Relaxed structures: amorphous B71N29 at 2.397 g/cm³

A learned potential made each cell by melting and quenching, and DFT then relaxed it at 0 K.

A cell of the glass, at a fixed density (B71N29), relaxed in r2SCAN+rVV10:
100
Lattice="9.3336 0 0 0 9.3336 0 0 0 9.3336" pbc="T T T"
B 8.57 1.342 0.017
B 0.073 2.775 0.132
B 5.807 3.752 0.099
B 7.546 4.138 0.194
B 6.142 5.405 0.168
N 1.038 5.646 0.195
B 2.051 6.701 0.22
B 7.885 7.881 0.36
B 6.999 1.18 0.672
N 3.22 4.392 0.652
B 3.658 0.75 0.765
B 6.451 8.907 0.926
N 1.091 3.204 1.005
B 1.711 4.585 1.018
N 7.345 5.411 1.075
B 8.274 0.006 1.172
B 6.789 2.877 1.174
B 3.555 8.339 1.234
B 8.194 6.573 1.302
N 2.551 7.391 1.372
N 3.01 1.587 1.79
B 3.617 4.946 1.896
B 5.004 8.862 1.866
B 1.951 2.479 1.981
B 5.545 3.791 2.002
B 7.475 4.219 2.018
N 9.153 9.068 2.333
B 4.314 1.338 2.392
N 4.883 5.011 2.466
N 2.3 5.291 2.55
N 8.971 6.55 2.5
B 5.799 2.196 2.646
B 2.499 6.831 2.842
B 0.25 7.808 2.753
N 1.804 3.034 3.349
N 8.14 4.355 3.274
B 4.998 7.74 3.311
B 4.939 0.203 3.522
B 9.127 0.507 3.539
B 8.996 5.464 3.455
B 2.26 4.364 3.702
N 3.738 7.034 3.687
N 1.398 7.694 3.716
B 6.494 1.027 3.813
B 4.91 5.78 3.84
N 5.99 6.875 3.967
N 7.914 0.892 4.063
B 2.027 9.058 4.124
N 1.071 0.815 4.194
B 6.273 2.727 4.173
B 1.242 2.242 4.334
B 7.552 3.72 4.476
B 3.633 8.682 4.462
N 0.53 5.537 4.658
N 4.67 4.738 4.88
B 0.791 6.963 4.874
B 7.655 2.005 4.967
B 3.365 4.227 5.001
B 5.42 0.209 5.267
B 5.815 3.875 5.302
B 6.524 7.168 5.28
B 5.968 1.933 5.63
N 0.811 3.082 5.592
B 0.881 4.608 5.712
B 8.616 3.078 5.853
N 6.157 8.463 5.933
N 7.456 6.226 5.997
N 0.345 7.633 6.033
N 3.171 3.272 6.13
B 7.334 4.728 6.068
B 2.912 8.914 6.084
B 2.006 2.49 6.393
B 1.347 8.571 6.644
B 7.496 1.979 6.739
B 8.44 7.155 6.677
B 1.991 0.939 7.029
B 6.166 3.225 6.968
N 1.236 5.11 7.091
B 4.086 3.741 7.17
B 3.78 0.226 7.294
B 7.896 3.598 7.27
N 3.893 5.185 7.337
B 6.613 8.773 7.316
B 2.546 5.667 7.4
B 2.67 8.213 7.721
B 7.637 0.752 7.935
B 7.943 8.004 7.996
B 4.953 2.785 8.212
B 4.325 6.239 8.214
B 1.243 9.242 8.199
B 0.496 5.005 8.343
N 2.873 6.841 8.293
B 4.473 1.164 8.518
N 8.709 3.964 8.558
B 2.876 0.29 8.7
B 5.947 0.268 8.726
N 5.559 6.546 8.85
B 6.352 7.863 8.818
B 9.003 9.088 8.899
B 4.117 3.759 9.15

A cell of the glass, at a fixed density (B71N29), relaxed in r2SCAN+rVV10:
100
Lattice="9.3336 0 0 0 9.3336 0 0 0 9.3336" pbc="T T T"
N 7.555 8.085 0.295
N 3.302 3.854 0.388
B 6.758 1.262 0.494
B 4.73 4.325 0.467
B 4.374 0.356 0.715
B 3.219 2.515 0.795
N 3.228 8.907 1.041
B 1.153 1.371 1.075
B 9.29 5.766 1.188
B 4.718 6.542 1.236
N 5.746 0.164 1.263
B 6.922 5.857 1.278
B 2.35 6.345 1.293
N 7.459 2.256 1.383
B 6.642 8.158 1.421
N 2.25 2.013 1.706
N 5.33 3.852 1.875
N 8.098 5.451 1.945
N 0.17 0.799 1.978
N 1.183 5.852 1.961
N 3.536 6.531 2.021
N 6.022 6.792 1.957
B 8.552 1.862 2.24
B 6.488 3.026 2.206
B 3.095 9.024 2.575
B 6.151 0.416 2.702
B 2.424 1.295 3.031
N 7.027 8.628 2.987
B 0.827 0.291 3.133
B 4.566 3.862 3.098
B 8.211 5.584 3.37
B 1.202 5.757 3.39
B 3.332 7.166 3.361
B 4.089 0.837 3.451
B 5.924 1.77 3.529
N 8.661 2.62 3.49
B 6.204 7.217 3.48
B 7.258 3.016 3.825
B 8.171 8.186 3.759
B 0.459 3.387 3.904
N 0.078 4.975 4.048
N 7.657 6.751 4.143
N 0.096 8.816 4.095
B 3.364 4.072 4.155
N 2.155 6.539 4.158
B 3.77 8.659 4.242
B 4.79 7.237 4.441
B 2.029 2.935 4.452
B 4.695 1.948 4.629
B 3.079 1.24 4.725
B 3.407 5.719 4.734
B 4.978 3.711 4.899
B 6.643 3.982 5.044
B 6.3 2.205 5.161
B 0.77 8.614 5.433
B 9.033 5.171 5.514
B 1.853 7.234 5.511
B 3.479 2.802 5.574
B 7.974 6.519 5.718
B 2.549 8.986 5.68
B 1.156 3.149 5.937
B 4.647 6.393 5.855
B 5.575 4.894 6.246
B 7.383 4.863 6.29
B 0.233 7.157 6.295
N 0.717 4.573 6.439
B 6.8 1.294 6.481
B 3.112 6.245 6.481
B 1.193 0.564 6.57
N 0.873 2.045 6.751
B 1.44 5.977 6.831
N 3.789 2.81 7.055
B 7.975 7.498 7.08
B 7.663 0.041 7.18
B 0.014 8.682 7.153
B 2.795 0.184 7.261
B 4.842 3.793 7.37
B 4.448 5.973 7.496
N 7.951 4.184 7.592
B 0.006 4.252 7.745
B 3.63 1.554 7.78
B 6.831 1.094 8.094
B 2.657 5.756 8.082
B 0.902 2.327 8.197
B 1.34 9.302 8.232
B 1 6.57 8.447
B 6.863 4.459 8.456
N 5.633 3.582 8.66
N 0.934 3.686 8.712
B 7.828 6.877 8.726
B 5.641 2.121 8.882
B 2.264 4.302 8.858
B 7.592 9.302 8.948
N 1.036 1.219 9.008
N 6.712 5.757 9.149
B 5.099 6.034 9.056
N 4.219 1.579 9.221
N 9.18 6.242 9.179
N 2.263 6.875 9.226
B 2.508 8.342 9.216

A cell of the glass, at a fixed density (B71N29), relaxed in r2SCAN+rVV10:
100
Lattice="9.3336 0 0 0 9.3336 0 0 0 9.3336" pbc="T T T"
B 0.337 2.203 0.049
N 8.586 5.113 0.194
B 2.213 1.928 0.416
N 3.588 8.182 0.461
B 3.953 2.155 0.573
B 1.398 3.395 0.73
N 8.626 1.604 0.903
B 4.492 3.654 1.37
B 8.874 5.785 1.493
B 1.837 4.557 1.826
B 3.147 1.432 1.909
B 5.83 4.462 2.046
B 3.873 8.213 1.965
B 8.776 0.976 2.13
B 4.702 2.113 2.118
N 0.941 5.645 2.073
N 7.877 6.776 2.138
B 1.699 2.312 2.19
B 6.289 6.968 2.212
N 5.544 8.258 2.205
N 3.295 4.451 2.311
N 5.408 5.814 2.347
B 6.399 0.101 2.421
B 8.6 8 2.435
N 2.973 0.052 2.547
N 6.007 1.5 2.52
N 7.872 9.239 2.524
N 7.012 3.921 2.556
B 3.987 5.765 2.596
N 0.775 8.025 2.56
B 1.507 9.211 2.576
N 0.756 1.195 2.854
B 6.955 2.499 2.945
B 1.546 6.75 2.924
N 3.234 7 2.946
B 3.114 2.926 3.11
B 7.757 4.101 3.815
B 3.38 0.106 4.118
N 7.871 2.669 4.088
B 3.894 7.826 4.254
B 0.776 1.089 4.43
B 3.897 1.819 4.515
N 1.144 6.419 4.471
B 2.344 2.729 4.641
B 8.911 6.338 4.632
N 8.231 5.074 4.729
N 4.842 7.119 5.06
N 8.812 7.704 5.098
B 0.899 7.813 5.066
N 8.916 0.782 5.223
B 2.394 1.152 5.188
B 8.34 2.105 5.284
B 8.068 8.93 5.365
B 4.582 5.709 5.466
B 2.151 8.844 5.519
B 1.68 5.618 5.587
B 6.097 7.497 5.696
N 6.695 8.866 5.747
B 5.048 2.056 5.792
B 2.195 3.904 5.819
N 5.671 4.916 5.872
B 8.464 4.551 6.21
B 3.195 5.22 6.153
B 6.635 5.926 6.281
B 6.046 0.653 6.54
N 8.302 2.943 6.505
B 5.553 3.555 6.457
N 0.624 4.938 6.502
B 6.788 2.446 6.774
B 2.515 0.601 6.936
B 4.316 0.924 7.079
N 7.681 5.408 7.146
B 2.663 6.595 7.051
B 2.779 8.267 7.074
B 4.268 2.717 7.314
B 2.996 3.819 7.345
B 1.241 3.756 7.386
B 0.964 5.894 7.594
B 0.002 2.744 7.729
B 5.822 3.111 8.123
B 3.493 5.377 8.056
B 5.547 0.186 8.158
B 1.095 7.418 8.245
B 1.339 1.092 8.267
B 6.556 1.566 8.285
B 0.358 8.998 8.407
B 7.766 5.788 8.501
B 7.088 8.334 8.545
B 4.859 1.7 8.635
B 5.432 6.728 8.632
N 4.785 5.493 8.702
B 2.123 6.149 8.71
N 8.293 9.07 8.68
B 2.063 4.47 8.778
N 6.856 6.958 8.758
B 2.6 7.943 8.839
B 4.695 8.213 8.819
B 7.848 1.063 9.14
B 0.044 3.907 9.106
B 5.209 4.211 9.23

A cell of the glass, at a fixed density (B71N29), relaxed in r2SCAN+rVV10:
100
Lattice="9.3336 0 0 0 9.3336 0 0 0 9.3336" pbc="T T T"
B 1.572 5.761 0.097
B 8.967 7.798 0.14
B 4.866 8.959 0.11
B 0.183 0.913 0.243
B 8.366 5.425 0.219
B 7.004 0.241 0.282
B 4.083 6.439 0.396
B 2.067 8.301 0.521
B 3.36 0.204 0.825
B 8.062 1.668 0.911
B 2.667 2.057 1.532
B 8.849 4.713 1.742
N 1.355 2.395 1.8
B 1.203 5.379 1.811
B 8.87 7.893 1.84
B 6.345 8.96 1.824
B 4.141 1.34 1.876
B 0.264 1.357 1.868
N 4.247 6.399 1.895
B 4.58 8.912 1.974
B 2.764 8.508 2.103
B 6.779 1.369 2.16
B 5.439 2.379 2.163
B 1.178 7.854 2.229
B 3.831 2.845 2.419
B 0.979 3.716 2.383
B 9.076 6.326 2.478
B 8.252 1.919 2.698
B 4.803 5.336 2.675
B 7.561 8.305 2.818
B 5.477 0.604 2.95
B 3.996 7.508 2.912
B 0.134 9.218 2.852
B 8.744 3.589 3.171
B 7.905 5.202 3.226
B 5.165 3.756 3.33
B 2.013 4.813 3.336
B 1.274 6.345 3.313
B 3.515 4.146 3.44
B 2.236 7.812 3.47
B 6.207 5.261 3.606
B 7.633 2.472 4.178
B 0.962 3.673 4.207
B 9.067 6.192 4.188
B 3.888 2.761 4.252
N 5.545 0.578 4.428
B 6.856 3.955 4.424
N 4.453 7.247 4.4
N 7.597 8.409 4.37
B 8.775 4.59 4.649
B 9.105 9.105 4.564
B 5.427 6.292 4.815
N 2.266 8.178 4.885
B 0.968 5.252 4.967
B 4.704 1.549 5.087
B 2.378 3.101 5.063
B 8.556 7.439 5.108
B 6.509 9.112 5.108
B 3.497 7.665 5.391
N 8.198 2.114 5.523
B 1.037 8.104 5.541
B 9.045 0.981 5.734
N 7.621 4.456 5.799
B 7.159 5.838 6.328
N 5.763 6.235 6.329
N 4.651 1.515 6.548
B 8.061 3.17 6.515
N 2.616 3.256 6.505
N 1.063 5.349 6.493
N 8.152 6.983 6.605
N 6.544 9.085 6.589
N 3.675 7.439 6.814
N 1.194 7.77 7.026
N 0.279 0.829 7.071
B 3.688 2.487 7.189
B 1.873 4.358 7.224
B 5.626 0.708 7.266
B 0.271 6.43 7.28
B 4.951 7.017 7.301
B 7.451 8.192 7.293
B 2.554 7.373 7.664
B 0.788 8.996 7.704
N 8.438 2.929 7.896
B 9.292 1.765 8.144
N 3.951 2.758 8.569
N 2.127 4.564 8.623
N 5.718 0.81 8.771
N 0.102 6.28 8.838
N 5.161 7.476 8.829
N 7.573 8.235 8.785
B 3.476 4.105 8.91
B 5.247 2.291 9.089
N 2.61 7.012 9.119
B 6.572 7.115 9.082
B 7.66 2.9 9.16
N 6.269 3.344 9.164
B 5.873 4.721 9.229
N 4.485 5.079 9.235
N 6.956 5.753 9.224
N 0.767 8.878 9.153
